Relaxed surfaces of ThSc8N9 (I4/mmm)

Miller indices refer to the conventional cell with roughly a = 9.7 Å, c = 4.6 Å. A slab's termination, or an adsorbate's site, needn't be the most stable one. Unless it was free, the lattice is the bulk crystal's, which may come from another functional.

A (110) slab with N3Sc2Th beyond the crystal's formula (N21Sc18Th3), relaxed in PBEsol:
42
Lattice="4.5855 0 0 2.2928 6.8585 0 0 0 29.337" pbc="T T F"
Th 2.293 0 7.609
N 0 0 7.909
N 2.293 2.35 7.959
N 4.586 4.508 7.959
Sc 4.586 2.383 8.083
Sc 2.293 4.476 8.083
N 2.293 0 10.047
Sc 0 0 10.142
N 4.586 2.295 10.147
N 2.293 4.563 10.147
Sc 2.293 2.276 10.204
Sc 4.586 4.583 10.204
N 0 0 12.267
Sc 2.293 0 12.317
N 2.293 2.286 12.375
Sc 4.586 2.332 12.373
Sc 2.293 4.526 12.373
N 4.586 4.573 12.375
Th 0 0 14.668
N 2.293 0 14.668
Sc 2.293 2.344 14.668
N 4.586 2.391 14.668
N 2.293 4.467 14.668
Sc 4.586 4.515 14.668
Sc 2.293 0 17.02
N 2.293 2.286 16.962
Sc 4.586 2.332 16.964
Sc 2.293 4.526 16.964
N 4.586 4.573 16.962
N 0 0 17.07
Sc 2.293 2.276 19.133
Sc 4.586 4.583 19.133
Sc 0 0 19.195
N 4.586 2.295 19.19
N 2.293 4.563 19.19
N 2.293 0 19.29
Sc 4.586 2.383 21.254
Sc 2.293 4.476 21.254
N 0 0 21.428
N 2.293 2.35 21.378
N 4.586 4.508 21.378
Th 2.293 0 21.728
